Relaxed structures from a DFT study of these cases:
- a single Pt adatom on W(110)
- a 2-atom Pt cluster on W(110)
- a 3-atom Pt cluster on W(110)
- a 4-atom Pt cluster on W(110)
- a 5-atom Pt cluster on W(110)
- a 6-atom Pt cluster on W(110)

They can include metastable forms and reference structures, such as a clean host or a free molecule. Learned potentials proposed many of the starting structures, and made any amorphous part.

A slab (Pt5W96), relaxed in RPBE with the first 48 atoms held:
101
Lattice="11.0765 -7.8323 0 7.3843 10.443 0 0 0 25.4863" pbc="T T F"
W 7.384 -5.222 2.023
W 10.153 -5.222 2.023
W 3.692 -2.61 2.023
W 6.462 -2.61 2.023
W 9.231 -2.61 2.023
W 12 -2.61 2.023
W 0 0 2.023
W 2.769 0 2.023
W 5.538 0 2.023
W 8.307 0 2.023
W 11.076 0 2.023
W 13.846 0 2.023
W 1.846 2.61 2.023
W 4.615 2.61 2.023
W 7.384 2.61 2.023
W 10.153 2.61 2.023
W 12.923 2.61 2.023
W 15.692 2.61 2.023
W 3.693 5.222 2.023
W 6.462 5.222 2.023
W 9.231 5.222 2.023
W 12 5.222 2.023
W 5.538 7.832 2.023
W 8.307 7.832 2.023
W 9.231 -6.527 4.284
W 5.538 -3.916 4.284
W 8.307 -3.916 4.284
W 11.076 -3.916 4.284
W 1.846 -1.306 4.284
W 4.615 -1.306 4.284
W 7.384 -1.306 4.284
W 10.153 -1.306 4.284
W 12.923 -1.306 4.284
W 0.923 1.306 4.284
W 3.692 1.306 4.284
W 6.462 1.306 4.284
W 9.231 1.306 4.284
W 12 1.306 4.284
W 14.769 1.306 4.284
W 2.769 3.916 4.284
W 5.538 3.916 4.284
W 8.307 3.916 4.284
W 11.076 3.916 4.284
W 13.846 3.916 4.284
W 4.615 6.527 4.284
W 7.384 6.527 4.284
W 10.153 6.527 4.284
W 6.462 9.138 4.284
W 11.067 -7.826 6.542
W 7.382 -5.22 6.546
W 10.146 -5.217 6.546
W 3.7 -2.616 6.544
W 6.467 -2.612 6.547
W 2.756 -0.015 6.525
W 5.522 -0.008 6.54
W 1.836 2.588 6.534
W 15.685 2.616 6.546
W 9.232 5.239 6.54
W 12.003 5.217 6.547
W 5.556 7.849 6.533
W 8.317 7.85 6.525
W 9.236 -2.6 6.551
W 12.014 -2.617 6.568
W 8.301 0.008 6.564
W 11.078 -0.001 6.566
W 13.856 -0.012 6.568
W 4.599 2.595 6.562
W 7.382 2.613 6.601
W 10.143 2.614 6.564
W 12.914 2.602 6.552
W 3.692 5.221 6.581
W 6.47 5.242 6.562
W 9.204 -6.508 8.732
W 11.973 -6.541 8.717
W 5.556 -3.928 8.734
W 8.303 -3.916 8.731
W 11.058 -3.94 8.721
W 1.839 -1.3 8.705
W 4.616 -1.328 8.71
W 7.379 -1.318 8.72
W 10.165 -1.306 8.728
W 12.004 1.295 8.728
W 14.785 1.331 8.722
W 17.543 1.335 8.716
W 11.086 3.926 8.72
W 13.844 3.92 8.731
W 5.47 3.965 8.747
W 10.175 6.533 8.71
W 13.765 -4.008 8.799
W 12.968 -1.337 8.798
W 15.751 -1.199 8.798
W 3.643 1.225 8.778
W 6.399 1.239 8.823
W 9.226 1.308 8.82
W 8.349 3.997 8.823
W 7.443 6.601 8.778
Pt 4.851 2.414 10.739
Pt 6.727 5.065 10.738
Pt 3.751 5.181 10.692
Pt 7.793 2.322 10.767
Pt 5.149 4.193 12.688

A slab (Pt5W96), relaxed in PBEsol with the first 48 atoms held:
101
Lattice="10.9275 -7.7269 0 7.285 10.3025 0 0 0 25.1433" pbc="T T F"
W 7.285 -5.151 1.995
W 10.017 -5.151 1.995
W 3.643 -2.575 1.995
W 6.375 -2.575 1.995
W 9.106 -2.575 1.995
W 11.838 -2.575 1.995
W 0 0 1.995
W 2.732 0 1.995
W 5.464 0 1.995
W 8.195 0 1.995
W 10.927 0 1.995
W 13.659 0 1.995
W 1.821 2.575 1.995
W 4.553 2.575 1.995
W 7.285 2.575 1.995
W 10.017 2.575 1.995
W 12.749 2.575 1.995
W 15.481 2.575 1.995
W 3.643 5.151 1.995
W 6.375 5.151 1.995
W 9.106 5.151 1.995
W 11.838 5.151 1.995
W 5.464 7.727 1.995
W 8.195 7.727 1.995
W 9.106 -6.439 4.227
W 5.464 -3.863 4.227
W 8.195 -3.863 4.227
W 10.927 -3.863 4.227
W 1.821 -1.288 4.227
W 4.553 -1.288 4.227
W 7.285 -1.288 4.227
W 10.017 -1.288 4.227
W 12.749 -1.288 4.227
W 0.911 1.288 4.227
W 3.643 1.288 4.227
W 6.375 1.288 4.227
W 9.106 1.288 4.227
W 11.838 1.288 4.227
W 14.57 1.288 4.227
W 2.732 3.863 4.227
W 5.464 3.863 4.227
W 8.195 3.863 4.227
W 10.927 3.863 4.227
W 13.659 3.863 4.227
W 4.553 6.439 4.227
W 7.285 6.44 4.227
W 10.017 6.44 4.227
W 6.375 9.015 4.227
W 10.911 -7.715 6.443
W 3.658 -2.587 6.443
W 2.716 -0.022 6.412
W 5.45 -0.015 6.439
W 1.811 2.558 6.439
W 9.116 5.169 6.439
W 5.477 7.742 6.439
W 8.211 7.75 6.412
W 7.285 -5.151 6.452
W 10.01 -5.141 6.454
W 6.386 -2.579 6.454
W 9.117 -2.56 6.465
W 11.858 -2.579 6.488
W 8.186 0.017 6.488
W 10.927 0 6.493
W 13.669 -0.017 6.488
W 4.542 2.56 6.473
W 7.279 2.58 6.512
W 9.998 2.579 6.488
W 12.738 2.56 6.465
W 15.469 2.579 6.454
W 3.649 5.146 6.511
W 11.845 5.142 6.454
W 6.385 5.167 6.472
W 11.794 -6.451 8.594
W 9.078 -6.419 8.614
W 5.491 -3.883 8.614
W 8.199 -3.858 8.611
W 10.917 -3.875 8.611
W 1.82 -1.287 8.569
W 4.556 -1.333 8.593
W 7.278 -1.301 8.611
W 10.028 -1.272 8.621
W 3.545 1.152 8.602
W 11.827 1.272 8.621
W 14.578 1.302 8.611
W 17.299 1.334 8.594
W 10.938 3.875 8.611
W 13.655 3.859 8.611
W 10.06 6.452 8.593
W 7.381 6.576 8.602
W 12.835 -1.348 8.724
W 6.274 1.186 8.7
W 9.022 1.348 8.728
W 2.669 3.736 8.7
W 5.461 3.865 8.66
W 8.258 3.991 8.7
W 4.653 6.541 8.7
Pt 4.458 2.396 10.539
Pt 6.512 5.301 10.538
Pt 7.25 2.6 10.582
Pt 3.715 5.101 10.579
Pt 5.46 3.867 12.406

A slab (Pt6W96), relaxed in r2SCAN+rVV10 with the first 48 atoms held:
102
Lattice="10.9521 -7.7443 0 7.3014 10.3257 0 0 0 25.2" pbc="T T F"
W 7.301 -5.163 2
W 10.039 -5.163 2
W 3.651 -2.581 2
W 6.389 -2.581 2
W 9.127 -2.581 2
W 11.865 -2.581 2
W 0 0 2
W 2.738 0 2
W 5.476 0 2
W 8.214 0 2
W 10.952 0 2
W 13.69 0 2
W 1.825 2.581 2
W 4.563 2.581 2
W 7.301 2.581 2
W 10.039 2.581 2
W 12.778 2.581 2
W 15.516 2.581 2
W 3.651 5.163 2
W 6.389 5.163 2
W 9.127 5.163 2
W 11.865 5.163 2
W 5.476 7.744 2
W 8.214 7.744 2
W 9.127 -6.454 4.236
W 5.476 -3.872 4.236
W 8.214 -3.872 4.236
W 10.952 -3.872 4.236
W 1.825 -1.291 4.236
W 4.563 -1.291 4.236
W 7.301 -1.291 4.236
W 10.039 -1.291 4.236
W 12.778 -1.291 4.236
W 0.913 1.291 4.236
W 3.651 1.291 4.236
W 6.389 1.291 4.236
W 9.127 1.291 4.236
W 11.865 1.291 4.236
W 14.603 1.291 4.236
W 2.738 3.872 4.236
W 5.476 3.872 4.236
W 8.214 3.872 4.236
W 10.952 3.872 4.236
W 13.69 3.872 4.236
W 4.563 6.454 4.236
W 7.301 6.454 4.236
W 10.039 6.454 4.236
W 6.389 9.035 4.236
W 7.32 -5.175 6.487
W 10.069 -5.156 6.464
W 6.356 -2.596 6.468
W 9.097 -2.589 6.464
W 11.846 -2.57 6.487
W 14.588 -2.579 6.474
W 0.013 0.003 6.519
W 2.741 0.003 6.523
W 5.472 -0.003 6.523
W 8.201 -0.003 6.519
W 10.928 0 6.506
W 13.659 -0.014 6.457
W 16.399 -0.014 6.453
W 1.858 2.596 6.467
W 4.6 2.591 6.466
W 7.336 2.59 6.459
W 10.069 2.595 6.453
W 12.809 2.595 6.457
W 15.539 2.581 6.506
W 6.386 5.162 6.467
W 9.129 5.163 6.468
W 11.879 5.16 6.474
W 8.18 7.736 6.459
W 10.915 7.735 6.466
W 8.205 -3.891 8.62
W 10.96 -3.853 8.62
W 15.466 -1.31 8.615
W 2.764 3.908 8.629
W 5.524 3.885 8.627
W 8.259 3.89 8.62
W 11.002 3.891 8.615
W 7.256 6.436 8.62
W 9.991 6.441 8.627
W 12.751 6.419 8.63
W 9.255 -6.373 8.717
W 4.42 -1.396 8.711
W 7.165 -1.388 8.713
W 9.911 -1.373 8.715
W 12.721 -1.272 8.693
W 14.531 1.214 8.661
W 17.224 1.18 8.707
W 1.049 1.388 8.711
W 3.794 1.396 8.712
W 6.536 1.39 8.716
W 9.244 1.401 8.707
W 11.938 1.365 8.661
W 13.747 3.855 8.694
W 8.978 8.935 8.717
Pt 0.033 -0.015 10.595
Pt 2.743 -0.001 10.577
Pt 5.454 0.01 10.576
Pt 8.164 0.028 10.597
Pt 10.91 0.054 10.551
Pt 15.54 2.534 10.553

A slab (Pt6W96), relaxed in r2SCAN+rVV10 with the first 48 atoms held:
102
Lattice="10.9521 -7.7443 0 7.3014 10.3257 0 0 0 25.2" pbc="T T F"
W 7.301 -5.163 2
W 10.039 -5.163 2
W 3.651 -2.581 2
W 6.389 -2.581 2
W 9.127 -2.581 2
W 11.865 -2.581 2
W 0 0 2
W 2.738 0 2
W 5.476 0 2
W 8.214 0 2
W 10.952 0 2
W 13.69 0 2
W 1.825 2.581 2
W 4.563 2.581 2
W 7.301 2.581 2
W 10.039 2.581 2
W 12.778 2.581 2
W 15.516 2.581 2
W 3.651 5.163 2
W 6.389 5.163 2
W 9.127 5.163 2
W 11.865 5.163 2
W 5.476 7.744 2
W 8.214 7.744 2
W 9.127 -6.454 4.236
W 5.476 -3.872 4.236
W 8.214 -3.872 4.236
W 10.952 -3.872 4.236
W 1.825 -1.291 4.236
W 4.563 -1.291 4.236
W 7.301 -1.291 4.236
W 10.039 -1.291 4.236
W 12.778 -1.291 4.236
W 0.913 1.291 4.236
W 3.651 1.291 4.236
W 6.389 1.291 4.236
W 9.127 1.291 4.236
W 11.865 1.291 4.236
W 14.603 1.291 4.236
W 2.738 3.872 4.236
W 5.476 3.872 4.236
W 8.214 3.872 4.236
W 10.952 3.872 4.236
W 13.69 3.872 4.236
W 4.563 6.454 4.236
W 7.301 6.454 4.236
W 10.039 6.454 4.236
W 6.389 9.035 4.236
W 9.122 -2.607 6.447
W 7.308 -5.167 6.472
W 10.042 -5.177 6.472
W 12.774 -5.152 6.471
W 3.651 -2.555 6.462
W 6.39 -2.585 6.466
W 11.862 -2.564 6.485
W 14.597 -2.578 6.498
W 2.746 0.023 6.453
W 5.479 -0.004 6.468
W 8.214 -0.027 6.455
W 10.952 0.011 6.513
W 13.686 0.014 6.497
W 4.555 2.571 6.462
W 7.296 2.555 6.474
W 10.041 2.586 6.52
W 12.782 2.607 6.469
W 15.525 2.572 6.48
W 6.382 5.133 6.489
W 9.127 5.157 6.514
W 11.864 5.193 6.46
W 5.48 7.734 6.499
W 8.229 7.747 6.483
W 7.311 10.316 6.487
W 8.222 -3.895 8.63
W 10.938 -3.893 8.64
W 13.662 -3.86 8.633
W 5.492 -3.84 8.619
W 4.567 -1.263 8.627
W 7.306 -1.333 8.617
W 6.378 1.242 8.619
W 0.923 1.305 8.641
W 3.65 1.302 8.617
W 14.623 1.304 8.638
W 13.707 3.912 8.624
W 16.442 3.854 8.64
W 9.992 -1.415 8.664
W 12.745 -1.259 8.703
W 15.471 -1.303 8.705
W 1.864 -1.201 8.68
W 9.075 1.157 8.708
W 11.915 1.434 8.718
W 8.186 3.736 8.709
W 5.433 3.799 8.701
W 11.002 4.027 8.701
W 7.316 6.392 8.673
W 10.087 6.554 8.698
W 6.423 9.032 8.693
Pt 10.868 0.02 10.531
Pt 10.005 2.633 10.593
Pt 9.039 5.21 10.624
Pt 6.031 5.375 10.619
Pt 8.039 7.869 10.598
Pt 7.621 6.171 12.53

A slab (Pt6W96), relaxed in r2SCAN+rVV10 with the first 48 atoms held:
102
Lattice="10.9521 -7.7443 0 7.3014 10.3257 0 0 0 25.2" pbc="T T F"
W 7.301 -5.163 2
W 10.039 -5.163 2
W 3.651 -2.581 2
W 6.389 -2.581 2
W 9.127 -2.581 2
W 11.865 -2.581 2
W 0 0 2
W 2.738 0 2
W 5.476 0 2
W 8.214 0 2
W 10.952 0 2
W 13.69 0 2
W 1.825 2.581 2
W 4.563 2.581 2
W 7.301 2.581 2
W 10.039 2.581 2
W 12.778 2.581 2
W 15.516 2.581 2
W 3.651 5.163 2
W 6.389 5.163 2
W 9.127 5.163 2
W 11.865 5.163 2
W 5.476 7.744 2
W 8.214 7.744 2
W 9.127 -6.454 4.236
W 5.476 -3.872 4.236
W 8.214 -3.872 4.236
W 10.952 -3.872 4.236
W 1.825 -1.291 4.236
W 4.563 -1.291 4.236
W 7.301 -1.291 4.236
W 10.039 -1.291 4.236
W 12.778 -1.291 4.236
W 0.913 1.291 4.236
W 3.651 1.291 4.236
W 6.389 1.291 4.236
W 9.127 1.291 4.236
W 11.865 1.291 4.236
W 14.603 1.291 4.236
W 2.738 3.872 4.236
W 5.476 3.872 4.236
W 8.214 3.872 4.236
W 10.952 3.872 4.236
W 13.69 3.872 4.236
W 4.563 6.454 4.236
W 7.301 6.454 4.236
W 10.039 6.454 4.236
W 6.389 9.035 4.236
W 10.041 -5.164 6.525
W 12.771 -5.164 6.518
W 3.667 -2.586 6.494
W 6.391 -2.58 6.51
W 9.137 -2.56 6.486
W 11.873 -2.568 6.473
W 2.734 -0.002 6.502
W 5.481 -0.008 6.498
W 8.227 0.017 6.465
W 10.962 0.019 6.451
W 13.697 0 6.467
W 4.549 2.577 6.491
W 7.29 2.585 6.473
W 10.029 2.588 6.468
W 12.763 2.571 6.454
W 15.499 2.572 6.465
W 18.237 2.578 6.469
W 11.855 5.145 6.46
W 3.663 5.172 6.45
W 6.391 5.165 6.472
W 9.123 5.164 6.473
W 14.592 5.151 6.489
W 5.483 7.741 6.469
W 8.22 7.747 6.477
W 12.809 -1.273 8.61
W 6.391 1.314 8.63
W 9.131 1.322 8.628
W 11.851 1.303 8.616
W 14.602 1.267 8.619
W 5.475 3.886 8.636
W 8.195 3.883 8.642
W 10.924 3.861 8.634
W 4.584 6.445 8.63
W 10.033 6.429 8.628
W 7.298 6.451 8.642
W 6.382 9.014 8.621
W 9.127 9.019 8.628
W 11.779 -6.509 8.744
W 8.172 -3.824 8.651
W 10.982 -3.776 8.729
W 13.731 -3.805 8.676
W 4.608 -1.314 8.707
W 7.368 -1.187 8.712
W 10.107 -1.204 8.678
W 3.652 1.255 8.71
W 13.626 3.796 8.678
W 16.366 3.782 8.718
W 12.705 6.362 8.708
Pt 6.476 -2.653 10.573
Pt 9.388 -2.694 10.61
Pt 2.145 2.446 10.586
Pt 14.868 4.951 10.597
Pt 10.338 -5.39 10.7
Pt 7.907 -3.656 12.513

A slab (Pt6W96), relaxed in RPBE with the first 48 atoms held:
102
Lattice="11.0765 -7.8323 0 7.3843 10.443 0 0 0 25.4863" pbc="T T F"
W 7.384 -5.222 2.023
W 10.153 -5.222 2.023
W 3.692 -2.61 2.023
W 6.462 -2.61 2.023
W 9.231 -2.61 2.023
W 12 -2.61 2.023
W 0 0 2.023
W 2.769 0 2.023
W 5.538 0 2.023
W 8.307 0 2.023
W 11.076 0 2.023
W 13.846 0 2.023
W 1.846 2.61 2.023
W 4.615 2.61 2.023
W 7.384 2.61 2.023
W 10.153 2.61 2.023
W 12.923 2.61 2.023
W 15.692 2.61 2.023
W 3.693 5.222 2.023
W 6.462 5.222 2.023
W 9.231 5.222 2.023
W 12 5.222 2.023
W 5.538 7.832 2.023
W 8.307 7.832 2.023
W 9.231 -6.527 4.284
W 5.538 -3.916 4.284
W 8.307 -3.916 4.284
W 11.076 -3.916 4.284
W 1.846 -1.306 4.284
W 4.615 -1.306 4.284
W 7.384 -1.306 4.284
W 10.153 -1.306 4.284
W 12.923 -1.306 4.284
W 0.923 1.306 4.284
W 3.692 1.306 4.284
W 6.462 1.306 4.284
W 9.231 1.306 4.284
W 12 1.306 4.284
W 14.769 1.306 4.284
W 2.769 3.916 4.284
W 5.538 3.916 4.284
W 8.307 3.916 4.284
W 11.076 3.916 4.284
W 13.846 3.916 4.284
W 4.615 6.527 4.284
W 7.384 6.527 4.284
W 10.153 6.527 4.284
W 6.462 9.138 4.284
W 10.185 -5.214 6.536
W 6.425 -2.624 6.54
W 9.198 -2.618 6.536
W 14.754 -2.608 6.545
W 13.812 -0.014 6.528
W 16.583 -0.014 6.525
W 1.882 2.625 6.54
W 4.654 2.619 6.538
W 7.421 2.619 6.531
W 10.185 2.625 6.525
W 12.956 2.625 6.528
W 6.459 5.221 6.539
W 9.233 5.222 6.539
W 12.014 5.219 6.545
W 8.271 7.824 6.531
W 11.037 7.823 6.538
W 7.404 -5.234 6.56
W 11.979 -2.598 6.56
W 0.013 0.003 6.596
W 2.772 0.003 6.6
W 5.534 -0.003 6.6
W 8.294 -0.003 6.596
W 11.052 0 6.582
W 15.716 2.61 6.582
W 8.299 -3.933 8.709
W 11.084 -3.898 8.709
W 15.641 -1.323 8.706
W 2.796 3.95 8.718
W 5.587 3.93 8.716
W 8.354 3.934 8.71
W 11.127 3.934 8.705
W 7.338 6.509 8.71
W 10.105 6.513 8.716
W 12.896 6.493 8.718
W 9.362 -6.446 8.813
W 4.466 -1.412 8.809
W 7.245 -1.403 8.81
W 10.024 -1.385 8.813
W 12.871 -1.291 8.783
W 14.698 1.231 8.758
W 17.419 1.193 8.804
W 1.062 1.403 8.81
W 3.841 1.412 8.81
W 6.614 1.407 8.814
W 9.349 1.417 8.804
W 12.071 1.38 8.757
W 13.897 3.902 8.783
W 9.078 9.036 8.814
Pt 0.025 -0.011 10.724
Pt 2.776 -0.004 10.705
Pt 5.526 0.005 10.705
Pt 8.277 0.015 10.724
Pt 11.079 0.025 10.685
Pt 15.688 2.591 10.684

A slab (Pt6W96), relaxed in PBEsol with the first 48 atoms held:
102
Lattice="10.9275 -7.7269 0 7.285 10.3025 0 0 0 25.1433" pbc="T T F"
W 7.285 -5.151 1.995
W 10.017 -5.151 1.995
W 3.643 -2.575 1.995
W 6.375 -2.575 1.995
W 9.106 -2.575 1.995
W 11.838 -2.575 1.995
W 0 0 1.995
W 2.732 0 1.995
W 5.464 0 1.995
W 8.195 0 1.995
W 10.927 0 1.995
W 13.659 0 1.995
W 1.821 2.575 1.995
W 4.553 2.575 1.995
W 7.285 2.575 1.995
W 10.017 2.575 1.995
W 12.749 2.575 1.995
W 15.481 2.575 1.995
W 3.643 5.151 1.995
W 6.375 5.151 1.995
W 9.106 5.151 1.995
W 11.838 5.151 1.995
W 5.464 7.727 1.995
W 8.195 7.727 1.995
W 9.106 -6.439 4.227
W 5.464 -3.863 4.227
W 8.195 -3.863 4.227
W 10.927 -3.863 4.227
W 1.821 -1.288 4.227
W 4.553 -1.288 4.227
W 7.285 -1.288 4.227
W 10.017 -1.288 4.227
W 12.749 -1.288 4.227
W 0.911 1.288 4.227
W 3.643 1.288 4.227
W 6.375 1.288 4.227
W 9.106 1.288 4.227
W 11.838 1.288 4.227
W 14.57 1.288 4.227
W 2.732 3.863 4.227
W 5.464 3.863 4.227
W 8.195 3.863 4.227
W 10.927 3.863 4.227
W 13.659 3.863 4.227
W 4.553 6.439 4.227
W 7.285 6.44 4.227
W 10.017 6.44 4.227
W 6.375 9.015 4.227
W 10.049 -5.144 6.447
W 6.338 -2.59 6.449
W 9.074 -2.583 6.447
W 13.627 -0.015 6.436
W 16.36 -0.016 6.432
W 1.858 2.591 6.449
W 4.593 2.585 6.446
W 7.322 2.584 6.439
W 10.048 2.592 6.432
W 12.781 2.59 6.436
W 6.372 5.15 6.448
W 9.109 5.152 6.448
W 8.158 7.718 6.439
W 10.887 7.717 6.446
W 7.306 -5.164 6.471
W 11.817 -2.563 6.471
W 14.554 -2.573 6.455
W 0.014 0.003 6.504
W 2.736 0.003 6.508
W 5.46 -0.003 6.508
W 8.182 -0.003 6.504
W 10.903 0.001 6.491
W 15.505 2.575 6.491
W 11.854 5.149 6.455
W 8.187 -3.883 8.6
W 10.937 -3.843 8.599
W 15.428 -1.312 8.591
W 14.492 1.202 8.635
W 11.916 1.373 8.636
W 2.758 3.901 8.606
W 5.512 3.878 8.602
W 8.242 3.885 8.595
W 10.98 3.888 8.591
W 7.239 6.418 8.595
W 9.969 6.425 8.602
W 12.723 6.402 8.606
W 9.252 -6.355 8.695
W 4.386 -1.398 8.692
W 7.126 -1.39 8.691
W 9.872 -1.371 8.694
W 12.683 -1.266 8.67
W 17.168 1.171 8.681
W 1.07 1.391 8.692
W 3.81 1.398 8.692
W 6.542 1.391 8.696
W 9.241 1.405 8.682
W 13.726 3.842 8.671
W 8.938 8.912 8.695
Pt 2.743 -0.003 10.534
Pt 5.451 0.005 10.534
Pt 10.895 0.052 10.514
Pt 15.511 2.525 10.513
Pt 0.035 -0.019 10.551
Pt 8.158 0.022 10.551

A slab (Pt6W96), relaxed in RPBE with the first 48 atoms held:
102
Lattice="11.0765 -7.8323 0 7.3843 10.443 0 0 0 25.4863" pbc="T T F"
W 7.384 -5.222 2.023
W 10.153 -5.222 2.023
W 3.692 -2.61 2.023
W 6.462 -2.61 2.023
W 9.231 -2.61 2.023
W 12 -2.61 2.023
W 0 0 2.023
W 2.769 0 2.023
W 5.538 0 2.023
W 8.307 0 2.023
W 11.076 0 2.023
W 13.846 0 2.023
W 1.846 2.61 2.023
W 4.615 2.61 2.023
W 7.384 2.61 2.023
W 10.153 2.61 2.023
W 12.923 2.61 2.023
W 15.692 2.61 2.023
W 3.693 5.222 2.023
W 6.462 5.222 2.023
W 9.231 5.222 2.023
W 12 5.222 2.023
W 5.538 7.832 2.023
W 8.307 7.832 2.023
W 9.231 -6.527 4.284
W 5.538 -3.916 4.284
W 8.307 -3.916 4.284
W 11.076 -3.916 4.284
W 1.846 -1.306 4.284
W 4.615 -1.306 4.284
W 7.384 -1.306 4.284
W 10.153 -1.306 4.284
W 12.923 -1.306 4.284
W 0.923 1.306 4.284
W 3.692 1.306 4.284
W 6.462 1.306 4.284
W 9.231 1.306 4.284
W 12 1.306 4.284
W 14.769 1.306 4.284
W 2.769 3.916 4.284
W 5.538 3.916 4.284
W 8.307 3.916 4.284
W 11.076 3.916 4.284
W 13.846 3.916 4.284
W 4.615 6.527 4.284
W 7.384 6.527 4.284
W 10.153 6.527 4.284
W 6.462 9.138 4.284
W 7.39 -5.226 6.543
W 10.155 -5.236 6.543
W 12.92 -5.21 6.543
W 3.691 -2.583 6.533
W 6.461 -2.613 6.537
W 9.225 -2.637 6.515
W 2.778 0.024 6.522
W 5.542 -0.003 6.539
W 8.308 -0.027 6.527
W 4.609 2.602 6.534
W 7.381 2.583 6.549
W 12.925 2.638 6.542
W 11.998 5.254 6.532
W 11.996 -2.593 6.558
W 14.762 -2.607 6.571
W 11.076 0.012 6.591
W 13.84 0.015 6.571
W 10.155 2.617 6.601
W 15.7 2.601 6.552
W 6.457 5.19 6.565
W 9.229 5.217 6.593
W 5.543 7.82 6.573
W 8.322 7.834 6.559
W 7.394 10.433 6.559
W 5.554 -3.881 8.709
W 8.313 -3.94 8.718
W 11.06 -3.941 8.729
W 13.818 -3.909 8.723
W 4.618 -1.275 8.715
W 7.387 -1.349 8.706
W 0.935 1.319 8.73
W 3.694 1.317 8.706
W 6.452 1.26 8.708
W 14.786 1.32 8.726
W 16.628 3.899 8.729
W 13.861 3.958 8.713
W 10.102 -1.436 8.758
W 12.892 -1.279 8.794
W 15.644 -1.319 8.795
W 1.884 -1.218 8.774
W 9.18 1.165 8.808
W 12.047 1.449 8.816
W 5.501 3.848 8.796
W 8.289 3.778 8.811
W 11.129 4.076 8.8
W 7.402 6.461 8.779
W 10.204 6.627 8.792
W 6.494 9.14 8.785
Pt 11.013 -0.01 10.665
Pt 10.128 2.658 10.72
Pt 8.099 7.987 10.728
Pt 9.134 5.284 10.758
Pt 6.071 5.458 10.753
Pt 7.701 6.261 12.703

A slab (Pt6W96), relaxed in PBEsol with the first 48 atoms held:
102
Lattice="10.9275 -7.7269 0 7.285 10.3025 0 0 0 25.1433" pbc="T T F"
W 7.285 -5.151 1.995
W 10.017 -5.151 1.995
W 3.643 -2.575 1.995
W 6.375 -2.575 1.995
W 9.106 -2.575 1.995
W 11.838 -2.575 1.995
W 0 0 1.995
W 2.732 0 1.995
W 5.464 0 1.995
W 8.195 0 1.995
W 10.927 0 1.995
W 13.659 0 1.995
W 1.821 2.575 1.995
W 4.553 2.575 1.995
W 7.285 2.575 1.995
W 10.017 2.575 1.995
W 12.749 2.575 1.995
W 15.481 2.575 1.995
W 3.643 5.151 1.995
W 6.375 5.151 1.995
W 9.106 5.151 1.995
W 11.838 5.151 1.995
W 5.464 7.727 1.995
W 8.195 7.727 1.995
W 9.106 -6.439 4.227
W 5.464 -3.863 4.227
W 8.195 -3.863 4.227
W 10.927 -3.863 4.227
W 1.821 -1.288 4.227
W 4.553 -1.288 4.227
W 7.285 -1.288 4.227
W 10.017 -1.288 4.227
W 12.749 -1.288 4.227
W 0.911 1.288 4.227
W 3.643 1.288 4.227
W 6.375 1.288 4.227
W 9.106 1.288 4.227
W 11.838 1.288 4.227
W 14.57 1.288 4.227
W 2.732 3.863 4.227
W 5.464 3.863 4.227
W 8.195 3.863 4.227
W 10.927 3.863 4.227
W 13.659 3.863 4.227
W 4.553 6.439 4.227
W 7.285 6.44 4.227
W 10.017 6.44 4.227
W 6.375 9.015 4.227
W 6.375 -2.579 6.446
W 9.101 -2.602 6.425
W 3.643 -2.548 6.442
W 2.74 0.024 6.433
W 5.466 -0.003 6.449
W 8.195 -0.027 6.435
W 4.546 2.568 6.445
W 11.837 5.184 6.441
W 7.291 -5.156 6.452
W 10.019 -5.166 6.453
W 12.746 -5.139 6.453
W 11.836 -2.559 6.467
W 14.563 -2.57 6.481
W 10.928 0.011 6.501
W 13.655 0.015 6.482
W 7.28 2.547 6.456
W 10.018 2.582 6.509
W 12.752 2.603 6.45
W 15.491 2.565 6.463
W 6.367 5.118 6.469
W 9.107 5.145 6.498
W 5.468 7.714 6.483
W 8.21 7.731 6.463
W 7.294 10.292 6.468
W 8.201 -3.89 8.602
W 10.913 -3.891 8.614
W 13.632 -3.854 8.61
W 5.482 -3.827 8.593
W 9.963 -1.426 8.637
W 4.558 -1.256 8.6
W 7.285 -1.332 8.592
W 6.361 1.24 8.595
W 0.921 1.302 8.615
W 3.642 1.3 8.593
W 14.591 1.299 8.615
W 16.406 3.845 8.614
W 13.678 3.904 8.599
W 7.31 6.37 8.634
W 12.71 -1.255 8.682
W 15.438 -1.306 8.684
W 1.861 -1.197 8.653
W 9.055 1.137 8.684
W 11.888 1.444 8.692
W 8.167 3.714 8.686
W 5.422 3.795 8.677
W 10.979 4.035 8.677
W 10.069 6.553 8.673
W 6.412 9.012 8.671
Pt 10.845 0.017 10.49
Pt 9.986 2.626 10.551
Pt 9.015 5.198 10.59
Pt 6.042 5.375 10.589
Pt 8.017 7.841 10.566
Pt 7.62 6.159 12.507
